Relaxed structures from a DFT study of these cases:
- Cl on S's site with added H near the interface of amorphous HfO2 on monolayer MoS2
- Cl on S's site near the interface of amorphous HfO2 on monolayer MoS2

They can include metastable forms and reference structures, such as a clean host or a free molecule. Learned potentials proposed many of the starting structures, and made any amorphous part.

A periodic cell (ClH9Hf46Mo16O96S31, charge +1, net moment 1 μB), relaxed in r2SCAN+rVV10:
199
Lattice="12.6898 0 0 0 10.9897 0 0 0 19.6023" pbc="T T T"
S 7.787 1.437 1.432
S 10.955 6.901 1.443
S 12.561 9.675 1.447
S 1.451 1.414 1.505
S 10.967 1.436 1.479
S 3.04 4.183 1.543
S 6.15 4.173 1.514
S 9.366 4.154 1.48
S 12.556 4.166 1.478
S 1.447 6.927 1.49
S 4.577 6.947 1.543
S 7.753 6.902 1.469
S 6.186 9.647 1.485
S 3.031 9.697 1.507
S 9.372 9.69 1.464
S 4.6 1.438 1.562
Mo 6.251 0.489 2.979
Mo 9.361 0.527 3.012
Mo 12.519 0.493 3.039
Mo 7.767 3.258 3.03
Mo 10.959 3.262 3.043
Mo 9.358 6 3.01
Mo 12.539 6.005 3.027
Mo 7.776 8.739 3.017
Mo 10.969 8.743 2.987
Mo 1.433 8.759 3.04
Mo 3.002 0.507 3.091
Mo 1.434 3.265 3.064
Mo 4.598 3.281 3.114
Mo 3.011 6.022 3.087
Mo 6.184 6.013 3.063
Mo 4.601 8.771 3.081
S 10.932 6.921 4.548
S 9.378 9.649 4.525
S 1.374 1.411 4.578
S 7.77 1.428 4.583
S 10.915 1.421 4.595
S 3.003 4.208 4.649
S 6.219 4.193 4.621
S 9.358 4.181 4.585
S 12.528 4.192 4.603
S 1.408 6.935 4.613
S 4.613 6.939 4.638
S 7.793 6.928 4.588
S 12.524 9.641 4.569
S 2.999 9.656 4.629
S 6.221 9.687 4.603
Cl 4.488 1.491 4.843
H 2.182 2.02 6.352
H 8.986 10.103 6.681
H 11.248 7.47 6.932
H 8.997 3.419 7.161
O 2.478 2.155 7.268
O 11.869 10.675 7.253
O 12.065 2.554 7.39
H 6.25 5.434 7.414
O 12.111 7.54 7.361
O 9.119 10.78 7.354
Hf 10.681 1.199 7.541
O 6.67 6.301 7.546
O 3.578 6.611 7.64
O 1.518 4.742 7.659
O 5.269 3.863 7.795
O 8.931 2.815 7.921
O 4.253 9.816 7.876
O 1.874 9.816 7.996
O 5.108 1.094 8.288
Hf 3.541 4.722 8.282
Hf 3.076 0.502 8.427
O 11.001 4.98 8.364
Hf 12.611 9.314 8.417
O 7.529 8.972 8.491
Hf 0.906 2.925 8.551
Hf 0.049 5.874 8.574
Hf 6.557 2.599 8.673
Hf 3.213 8.216 8.655
Hf 5.951 10.205 8.874
O 1.249 7.546 9.067
O 7.456 0.676 9.248
O 1.052 1.101 9.315
Hf 7.169 7.03 9.26
O 10.441 0.724 9.438
O 9.084 6.425 9.429
O 10.677 8.853 9.412
Hf 9.068 10.059 9.411
O 2.909 3.155 9.582
O 7.441 4.397 9.559
Hf 9.577 4.396 9.63
O 5.257 8.072 9.576
O 0.542 4.313 9.969
O 3.663 5.518 10.167
O 3.153 0.159 10.368
O 0.396 9.721 10.372
O 5.916 2.537 10.534
O 12.155 6.566 10.461
O 11.113 3.19 10.598
O 3.021 8.271 10.777
O 5.759 10.566 10.805
O 8.412 8.541 10.857
O 8.535 2.656 11.012
Hf 10.176 7.356 10.955
O 6.468 6.215 11.095
Hf 1.127 0.501 11.238
Hf 0.833 7.956 11.198
Hf 10.283 1.567 11.334
Hf 4.584 6.951 11.309
O 8.848 10.935 11.317
Hf 7.078 1.065 11.443
O 10.215 5.342 11.395
Hf 2.914 3.979 11.478
Hf 6.818 4.161 11.571
Hf 12.151 4.701 11.712
Hf 4.025 10.165 11.916
O 1.486 5.408 12
O 1.759 2.29 12.104
O 11.602 8.275 12.144
O 12.017 0.75 12.216
O 4.855 4.25 12.29
O 5.224 8.578 12.495
O 2.039 10.218 12.502
Hf 8.227 9.29 12.777
O 6.834 2.433 13.05
O 8.176 4.672 13.042
O 9.251 7.39 12.998
O 4.507 0.618 13.083
O 3.723 6.55 13.143
O 1.464 7.872 13.054
O 7.108 10.878 13.192
O 9.782 1.69 13.31
O 12.273 3.556 13.394
O 9.921 9.829 13.54
O 12.148 6.127 13.628
O 2.772 4.003 13.697
Hf 1.78 6.066 14.008
Hf 11.029 7.938 14.079
Hf 11.149 0.35 14.163
Hf 1.301 2.583 14.166
O 6.001 5.942 14.192
Hf 8.515 3.015 14.303
Hf 8.034 6.282 14.402
Hf 5.005 7.731 14.353
O 7.163 8.313 14.405
Hf 1.575 9.44 14.408
Hf 5.886 0.883 14.478
Hf 4.63 4.45 14.466
O 12.225 9.581 14.572
O 1.682 0.531 14.677
O 3.542 9.101 14.831
O 9.972 6.161 15.141
O 4.77 2.491 15.157
Hf 11.544 4.774 15.187
O 0.919 4.561 15.33
O 12.424 1.752 15.371
O 1.357 7.524 15.395
O 10.166 3.266 15.482
O 7.783 4.523 15.519
O 3.431 5.829 15.477
O 7.506 1.786 15.559
O 5.691 10.297 15.683
O 10.16 0.533 15.834
O 9.892 8.711 15.889
O 2.239 2.587 16.123
O 11.966 6.571 16.386
O 5.227 7.793 16.374
O 7.828 6.922 16.478
O 5.267 4.498 16.612
Hf 7.072 8.89 16.601
Hf 1.253 0.713 16.733
O 1.619 9.668 16.652
Hf 3.88 9.51 16.853
Hf 11.203 2.089 17.059
Hf 4.211 2.451 17.118
Hf 10.146 7.108 17.112
O 11.812 4.097 17.174
O 8.058 10.53 17.18
O 3.319 0.522 17.311
Hf 1.203 3.983 17.306
Hf 7.18 5.067 17.338
Hf 0.799 7.729 17.258
O 12.05 0.116 17.43
Hf 10.233 10.182 17.378
Hf 7.727 1.552 17.534
Hf 3.786 5.99 17.454
O 3.048 7.913 17.811
O 5.778 1.566 17.942
O 1.599 5.926 17.854
O 11.575 8.456 17.949
O 0.519 2.213 18.029
O 3.226 4.001 18.059
O 5.63 9.432 18.147
O 9.729 1.272 18.215
O 7.81 3.438 18.16
O 9.153 5.654 18.228
O 8.905 8.495 18.249
O 5.655 6.103 18.516
H 5.824 10.302 18.529
H 9.531 4.864 18.632
H 5.818 6.931 18.985
H 8.76 8.297 19.179

A periodic cell (ClH9Hf46Mo16O96S31), relaxed in r2SCAN+rVV10:
199
Lattice="12.6898 0 0 0 10.9897 0 0 0 19.6023" pbc="T T T"
S 6.106 4.206 1.413
S 1.343 1.395 1.543
S 4.47 1.408 1.524
S 7.613 1.403 1.518
S 10.834 1.425 1.545
S 9.268 4.149 1.489
S 2.867 4.198 1.452
S 12.426 4.154 1.483
S 1.311 6.934 1.458
S 7.661 6.937 1.452
S 10.837 6.915 1.453
S 4.468 6.963 1.496
S 2.913 9.716 1.518
S 9.248 9.713 1.499
S 12.432 9.692 1.47
S 6.066 9.741 1.564
Mo 4.519 3.307 2.892
Mo 1.327 3.267 3.049
Mo 7.643 3.278 3.018
Mo 2.894 6.013 3.024
Mo 6.08 6.014 3.006
Mo 9.24 6.005 3.011
Mo 12.425 6.002 3.02
Mo 1.31 8.74 3.032
Mo 7.668 8.737 3.036
Mo 10.847 8.749 3.011
Mo 2.935 0.503 3.134
Mo 9.223 0.514 3.079
Mo 12.414 0.484 3.084
Mo 6.013 0.552 3.144
Mo 10.845 3.273 3.073
Mo 4.485 8.759 3.072
S 1.292 1.43 4.604
S 10.805 1.428 4.635
S 7.646 1.476 4.64
S 2.978 4.15 4.56
S 6.042 4.157 4.555
S 9.225 4.192 4.591
S 12.44 4.2 4.606
S 1.317 6.902 4.592
S 4.497 6.902 4.585
S 7.659 6.903 4.579
S 10.821 6.912 4.555
S 2.875 9.61 4.625
S 6.098 9.634 4.63
S 9.253 9.629 4.566
S 12.422 9.62 4.587
Cl 4.449 1.1 5.071
H 2.261 2.077 6.335
H 8.997 10.118 6.675
H 11.341 7.473 6.84
H 9 3.416 7.148
O 2.518 2.179 7.267
O 11.91 10.697 7.271
O 12.083 2.572 7.41
H 6.282 5.444 7.386
O 12.159 7.546 7.351
O 9.154 10.777 7.363
Hf 10.705 1.211 7.523
O 6.691 6.307 7.561
O 1.549 4.75 7.661
O 3.615 6.614 7.652
O 5.305 3.865 7.811
O 8.951 2.828 7.924
O 4.289 9.815 7.887
O 1.907 9.816 7.995
O 5.144 1.098 8.307
Hf 3.573 4.722 8.274
Hf 3.115 0.505 8.402
O 11.031 4.99 8.367
Hf 12.646 9.318 8.409
Hf 0.94 2.932 8.543
O 7.563 8.975 8.497
Hf 0.08 5.882 8.565
Hf 6.593 2.604 8.67
Hf 3.245 8.22 8.657
Hf 5.987 10.21 8.876
O 1.282 7.547 9.073
O 7.492 0.677 9.253
O 1.096 1.107 9.306
Hf 7.201 7.034 9.264
O 10.461 0.737 9.431
O 9.117 6.43 9.432
O 10.714 8.858 9.415
Hf 9.105 10.065 9.408
O 2.944 3.165 9.588
O 7.476 4.404 9.566
Hf 9.61 4.4 9.626
O 5.292 8.075 9.584
O 0.574 4.317 9.967
O 3.698 5.522 10.166
O 3.19 0.159 10.353
O 0.432 9.727 10.367
O 5.956 2.54 10.536
O 12.188 6.571 10.459
O 11.146 3.198 10.598
O 3.054 8.277 10.778
O 5.799 10.567 10.808
O 8.448 8.544 10.861
O 8.571 2.658 11.012
Hf 10.211 7.361 10.953
O 6.503 6.219 11.102
Hf 1.168 0.506 11.226
Hf 0.866 7.962 11.195
Hf 10.319 1.569 11.326
Hf 4.619 6.953 11.306
O 8.885 10.937 11.319
Hf 7.116 1.068 11.442
O 10.249 5.347 11.395
Hf 2.949 3.987 11.474
Hf 6.854 4.163 11.572
Hf 12.185 4.707 11.706
Hf 4.059 10.167 11.905
O 1.518 5.414 11.998
O 1.798 2.293 12.101
O 11.638 8.279 12.143
O 12.056 0.756 12.206
O 4.89 4.249 12.288
O 5.253 8.582 12.495
O 2.075 10.225 12.497
Hf 8.264 9.294 12.778
O 8.216 4.673 13.04
O 9.289 7.393 13
O 4.544 0.613 13.082
O 6.87 2.435 13.051
O 3.757 6.549 13.136
O 1.503 7.878 13.05
O 7.145 10.881 13.195
O 9.82 1.694 13.305
O 12.31 3.562 13.389
O 9.959 9.832 13.537
O 12.186 6.133 13.631
O 2.806 4.009 13.696
Hf 1.813 6.071 14.007
Hf 11.065 7.942 14.081
Hf 11.188 0.357 14.156
Hf 1.336 2.588 14.162
O 6.04 5.944 14.181
Hf 8.551 3.015 14.303
Hf 5.037 7.73 14.349
Hf 8.072 6.284 14.402
O 7.198 8.313 14.403
Hf 1.613 9.445 14.406
Hf 5.921 0.881 14.48
Hf 4.666 4.456 14.464
O 12.264 9.588 14.563
O 1.717 0.535 14.671
O 3.578 9.103 14.834
O 4.804 2.493 15.146
O 10.012 6.163 15.141
Hf 11.581 4.776 15.189
O 0.956 4.565 15.329
O 12.458 1.756 15.363
O 1.383 7.53 15.391
O 10.203 3.267 15.477
O 7.821 4.526 15.513
O 3.471 5.843 15.469
O 7.543 1.784 15.557
O 5.724 10.302 15.693
O 10.198 0.533 15.825
O 9.94 8.706 15.883
O 2.272 2.589 16.115
O 12.006 6.562 16.398
O 5.261 7.795 16.364
O 7.87 6.921 16.476
O 5.309 4.504 16.594
Hf 7.106 8.882 16.61
O 1.657 9.673 16.647
Hf 1.291 0.716 16.729
Hf 3.922 9.515 16.856
Hf 11.238 2.088 17.058
Hf 4.247 2.454 17.109
Hf 10.188 7.109 17.118
O 11.85 4.093 17.169
O 8.098 10.523 17.16
O 3.357 0.526 17.297
Hf 1.242 3.984 17.305
Hf 7.224 5.063 17.34
Hf 0.841 7.732 17.262
O 12.089 0.118 17.416
Hf 10.273 10.183 17.374
Hf 7.758 1.541 17.534
Hf 3.826 5.997 17.452
O 1.643 5.926 17.843
O 3.08 7.917 17.798
O 5.813 1.581 17.928
O 11.618 8.462 17.939
O 0.556 2.212 18.02
O 3.269 4.005 18.036
O 7.867 3.428 18.133
O 9.765 1.257 18.205
O 9.187 5.654 18.222
O 8.955 8.502 18.247
O 5.676 9.389 18.155
O 5.694 6.099 18.493
H 5.87 10.203 18.641
H 9.557 4.891 18.683
H 5.852 6.864 19.058
H 8.814 8.323 19.184

A periodic cell (ClH9Hf46Mo16O96S31, charge +2), relaxed in r2SCAN+rVV10:
199
Lattice="12.6898 0 0 0 10.9897 0 0 0 19.6023" pbc="T T T"
S 10.87 6.933 1.441
S 12.47 9.705 1.437
S 1.36 1.445 1.484
S 4.521 1.477 1.546
S 7.673 1.454 1.482
S 10.869 1.465 1.486
S 2.957 4.226 1.516
S 6.082 4.217 1.495
S 9.28 4.185 1.486
S 12.466 4.196 1.471
S 1.363 6.957 1.473
S 4.506 6.99 1.523
S 7.678 6.956 1.47
S 2.947 9.729 1.481
S 6.111 9.737 1.517
S 9.284 9.732 1.474
Mo 12.439 0.522 3.031
Mo 9.276 0.555 3.038
Mo 1.358 3.297 3.045
Mo 7.681 3.292 3.038
Mo 10.877 3.293 3.048
Mo 9.276 6.037 3.013
Mo 12.459 6.037 3.019
Mo 1.354 8.789 3.023
Mo 7.695 8.786 3.033
Mo 10.886 8.774 2.988
Mo 2.922 0.536 3.059
Mo 6.126 0.546 3.077
Mo 4.524 3.326 3.078
Mo 2.935 6.06 3.069
Mo 6.107 6.057 3.051
Mo 4.524 8.816 3.068
S 9.307 9.674 4.542
S 1.304 1.443 4.556
S 7.71 1.473 4.612
S 10.852 1.452 4.6
S 2.931 4.235 4.626
S 6.124 4.239 4.611
S 9.278 4.218 4.591
S 12.458 4.223 4.597
S 1.334 6.967 4.599
S 4.53 6.98 4.624
S 7.711 6.961 4.59
S 10.858 6.951 4.55
S 2.914 9.697 4.612
S 6.135 9.696 4.626
S 12.449 9.67 4.561
Cl 4.521 1.469 4.712
H 2.067 1.899 6.363
H 9.05 10.094 6.708
H 11.208 7.447 7.024
O 2.488 2.096 7.218
H 9.054 3.417 7.176
O 11.886 10.656 7.245
O 12.118 2.534 7.363
H 6.287 5.421 7.43
O 12.109 7.52 7.362
O 9.144 10.798 7.359
O 6.704 6.294 7.539
Hf 10.721 1.196 7.575
O 1.558 4.732 7.65
O 3.608 6.613 7.623
O 5.297 3.854 7.78
O 8.98 2.798 7.923
O 4.279 9.806 7.869
O 1.897 9.806 7.988
O 5.133 1.084 8.277
Hf 3.577 4.728 8.282
Hf 3.099 0.487 8.431
O 11.028 4.963 8.361
Hf 12.632 9.297 8.419
Hf 0.95 2.913 8.545
O 7.557 8.97 8.486
Hf 0.077 5.857 8.574
Hf 6.579 2.588 8.68
Hf 3.239 8.208 8.655
Hf 5.975 10.196 8.88
O 1.272 7.536 9.053
O 7.481 0.67 9.252
O 1.075 1.09 9.315
Hf 7.198 7.028 9.26
O 9.11 6.415 9.428
O 10.698 8.842 9.406
Hf 9.093 10.054 9.422
O 10.485 0.705 9.461
O 2.942 3.137 9.553
O 7.468 4.38 9.554
Hf 9.604 4.386 9.635
O 5.283 8.065 9.575
O 0.572 4.296 9.962
O 3.687 5.507 10.162
O 3.175 0.143 10.371
O 0.419 9.707 10.368
O 5.935 2.529 10.535
O 12.184 6.553 10.458
O 11.139 3.179 10.599
O 3.044 8.255 10.776
O 5.782 10.559 10.808
O 8.436 8.532 10.855
O 8.56 2.648 11.021
Hf 10.201 7.345 10.956
O 6.494 6.205 11.087
Hf 1.147 0.486 11.239
Hf 0.861 7.943 11.197
Hf 10.308 1.561 11.35
Hf 4.609 6.939 11.313
O 8.873 10.927 11.323
Hf 7.101 1.057 11.449
O 10.243 5.332 11.396
Hf 2.938 3.96 11.471
Hf 6.843 4.154 11.571
Hf 12.179 4.688 11.712
Hf 4.049 10.154 11.92
O 1.516 5.392 11.994
O 1.784 2.278 12.096
O 11.627 8.263 12.143
O 12.043 0.739 12.228
O 4.877 4.248 12.284
O 5.249 8.565 12.495
O 2.061 10.204 12.502
Hf 8.253 9.282 12.778
O 8.198 4.665 13.046
O 9.274 7.381 12.999
O 4.528 0.609 13.086
O 6.853 2.426 13.053
O 3.749 6.54 13.148
O 1.485 7.858 13.054
O 7.131 10.869 13.195
O 9.806 1.679 13.322
O 12.297 3.541 13.393
O 9.946 9.817 13.546
O 12.173 6.112 13.624
O 2.799 3.987 13.69
Hf 1.806 6.052 14.005
Hf 11.056 7.926 14.077
Hf 11.174 0.336 14.172
Hf 1.327 2.569 14.164
O 6.026 5.931 14.198
Hf 8.539 3.009 14.304
Hf 8.058 6.274 14.406
Hf 5.031 7.722 14.353
O 7.188 8.306 14.408
Hf 1.601 9.427 14.408
Hf 5.908 0.874 14.477
Hf 4.654 4.438 14.463
O 12.25 9.566 14.581
O 1.705 0.518 14.68
O 3.57 9.095 14.834
O 9.997 6.153 15.142
O 4.798 2.484 15.162
Hf 11.569 4.762 15.184
O 0.944 4.546 15.327
O 12.45 1.741 15.378
O 1.393 7.51 15.395
O 10.189 3.257 15.488
O 7.811 4.515 15.528
O 3.452 5.806 15.48
O 7.53 1.777 15.557
O 5.718 10.293 15.696
O 10.183 0.525 15.845
O 9.912 8.705 15.9
O 2.268 2.574 16.125
O 11.994 6.564 16.378
O 5.253 7.785 16.377
O 7.853 6.917 16.487
O 5.292 4.489 16.625
Hf 7.1 8.886 16.595
Hf 1.278 0.701 16.736
O 1.646 9.657 16.656
Hf 3.905 9.498 16.855
Hf 11.227 2.082 17.062
Hf 4.236 2.437 17.121
Hf 10.173 7.096 17.111
O 11.839 4.089 17.177
O 8.083 10.521 17.206
O 3.343 0.511 17.323
Hf 1.23 3.972 17.301
Hf 7.198 5.062 17.34
Hf 0.827 7.717 17.254
O 12.074 0.109 17.445
Hf 10.26 10.169 17.382
Hf 7.752 1.549 17.525
Hf 3.809 5.976 17.453
O 3.078 7.902 17.821
O 1.626 5.912 17.862
O 5.805 1.55 17.954
O 0.547 2.206 18.038
O 11.608 8.44 17.956
O 3.253 3.984 18.072
O 9.747 1.281 18.228
O 7.813 3.433 18.183
O 9.182 5.644 18.238
O 5.662 9.416 18.161
O 8.947 8.482 18.266
O 5.674 6.118 18.532
H 5.86 10.302 18.506
H 9.566 4.831 18.585
H 5.83 7.003 18.889
H 8.797 8.25 19.187

A periodic cell (ClH9Hf46Mo16O96S31, net moment 2 μB), relaxed in r2SCAN+rVV10:
199
Lattice="12.6898 0 0 0 10.9897 0 0 0 19.6023" pbc="T T T"
S 1.39 1.349 1.545
S 7.725 1.369 1.453
S 10.91 1.378 1.52
S 2.928 4.128 1.511
S 6.131 4.132 1.467
S 9.319 4.1 1.491
S 12.492 4.103 1.499
S 1.372 6.875 1.49
S 4.512 6.888 1.532
S 7.707 6.859 1.466
S 10.897 6.853 1.461
S 2.964 9.643 1.527
S 6.12 9.597 1.504
S 9.311 9.64 1.492
S 12.495 9.628 1.477
S 4.528 1.367 1.572
Mo 6.18 0.437 3.008
Mo 9.293 0.471 3.044
Mo 7.712 3.202 3.032
Mo 4.553 3.259 3.009
Mo 9.298 5.948 3.02
Mo 12.477 5.948 3.04
Mo 6.133 5.951 3.041
Mo 7.713 8.679 3.029
Mo 10.906 8.69 3.013
Mo 2.941 0.435 3.133
Mo 12.463 0.435 3.079
Mo 1.365 3.198 3.086
Mo 10.898 3.215 3.068
Mo 2.941 5.957 3.067
Mo 1.368 8.692 3.054
Mo 4.537 8.703 3.086
S 9.306 9.588 4.549
S 1.319 1.351 4.627
S 7.698 1.387 4.607
S 10.851 1.373 4.625
S 2.984 4.128 4.622
S 6.139 4.114 4.598
S 9.288 4.132 4.596
S 12.472 4.142 4.623
S 1.358 6.861 4.618
S 4.553 6.856 4.617
S 7.721 6.861 4.588
S 10.87 6.862 4.566
S 2.935 9.568 4.646
S 6.156 9.617 4.612
S 12.466 9.575 4.593
Cl 4.405 1.26 5.016
H 2.424 2.197 6.335
H 8.979 10.118 6.667
H 11.319 7.493 6.844
H 8.976 3.427 7.144
O 2.526 2.233 7.297
O 11.893 10.712 7.263
O 12.05 2.587 7.412
H 6.255 5.459 7.39
O 12.139 7.566 7.35
O 9.137 10.776 7.356
Hf 10.68 1.218 7.514
O 6.673 6.32 7.556
O 1.522 4.77 7.66
O 3.592 6.621 7.661
O 5.283 3.882 7.817
O 8.922 2.84 7.92
O 4.271 9.831 7.877
O 1.89 9.832 7.989
O 5.128 1.112 8.298
Hf 3.548 4.727 8.285
Hf 3.099 0.522 8.396
O 11.007 5.011 8.36
Hf 12.629 9.337 8.405
Hf 0.911 2.953 8.536
O 7.544 8.984 8.497
Hf 0.057 5.902 8.566
Hf 6.576 2.619 8.667
Hf 3.226 8.236 8.652
Hf 5.969 10.223 8.869
O 1.262 7.567 9.072
O 7.474 0.69 9.247
O 1.084 1.127 9.295
Hf 7.181 7.042 9.262
O 10.44 0.749 9.424
O 9.098 6.448 9.431
O 10.697 8.872 9.414
Hf 9.086 10.075 9.404
O 2.915 3.19 9.61
O 7.457 4.425 9.564
Hf 9.591 4.417 9.622
O 5.274 8.091 9.579
O 0.54 4.335 9.958
O 3.687 5.537 10.176
O 3.173 0.176 10.345
O 0.413 9.75 10.362
O 5.938 2.555 10.533
O 12.171 6.589 10.462
O 11.124 3.212 10.595
O 3.036 8.297 10.773
O 5.779 10.582 10.801
O 8.431 8.559 10.861
O 8.551 2.673 11.005
Hf 10.193 7.377 10.953
O 6.484 6.235 11.104
Hf 1.152 0.529 11.219
Hf 0.846 7.986 11.192
Hf 10.3 1.583 11.32
Hf 4.601 6.977 11.303
O 8.866 10.951 11.315
Hf 7.097 1.081 11.437
O 10.231 5.362 11.392
Hf 2.942 4.004 11.487
Hf 6.838 4.177 11.572
Hf 12.167 4.721 11.704
Hf 4.041 10.188 11.902
O 1.501 5.421 12
O 1.782 2.308 12.106
O 11.62 8.3 12.142
O 12.038 0.773 12.198
O 4.881 4.255 12.301
O 5.233 8.603 12.497
O 2.054 10.244 12.49
Hf 8.247 9.31 12.776
O 6.858 2.446 13.048
O 8.198 4.688 13.04
O 9.273 7.409 12.999
O 1.488 7.893 13.046
O 4.527 0.636 13.075
O 3.741 6.563 13.134
O 7.126 10.895 13.189
O 9.803 1.711 13.3
O 12.293 3.578 13.39
O 9.941 9.851 13.534
O 12.168 6.15 13.63
O 2.792 4.025 13.705
Hf 1.797 6.087 14.006
Hf 11.048 7.959 14.079
Hf 11.171 0.375 14.15
Hf 1.32 2.604 14.163
O 6.022 5.963 14.186
Hf 8.534 3.029 14.303
Hf 5.021 7.748 14.35
Hf 8.054 6.3 14.401
O 7.181 8.329 14.402
Hf 1.594 9.462 14.401
Hf 5.905 0.899 14.475
Hf 4.651 4.473 14.47
O 12.246 9.606 14.559
O 1.703 0.551 14.671
O 3.556 9.115 14.83
O 9.994 6.177 15.14
O 4.787 2.507 15.151
Hf 11.563 4.792 15.187
O 0.939 4.582 15.33
O 12.443 1.771 15.362
O 1.36 7.547 15.387
O 10.186 3.282 15.476
O 7.802 4.541 15.512
O 3.454 5.863 15.472
O 7.524 1.801 15.559
O 5.704 10.313 15.675
O 10.182 0.55 15.819
O 9.925 8.721 15.877
O 2.255 2.605 16.118
O 11.986 6.578 16.398
O 5.243 7.812 16.369
O 7.852 6.937 16.474
O 5.29 4.52 16.597
Hf 7.085 8.9 16.607
O 1.636 9.688 16.645
Hf 1.272 0.732 16.728
Hf 3.898 9.531 16.851
Hf 11.221 2.103 17.055
Hf 4.229 2.469 17.114
Hf 10.168 7.125 17.116
O 11.832 4.108 17.168
O 8.079 10.543 17.15
O 3.338 0.541 17.298
Hf 1.224 4.001 17.306
Hf 7.208 5.08 17.339
Hf 0.82 7.748 17.259
O 12.071 0.132 17.414
Hf 10.254 10.199 17.366
Hf 7.741 1.559 17.538
Hf 3.808 6.013 17.455
O 1.623 5.944 17.843
O 3.061 7.934 17.799
O 5.794 1.588 17.934
O 11.594 8.477 17.938
O 0.537 2.227 18.019
O 3.249 4.023 18.04
O 7.846 3.445 18.135
O 5.647 9.447 18.138
O 9.748 1.273 18.201
O 9.172 5.667 18.221
O 8.925 8.518 18.236
O 5.68 6.104 18.498
H 5.835 10.294 18.57
H 9.543 4.903 18.678
H 5.839 6.845 19.094
H 8.794 8.371 19.179
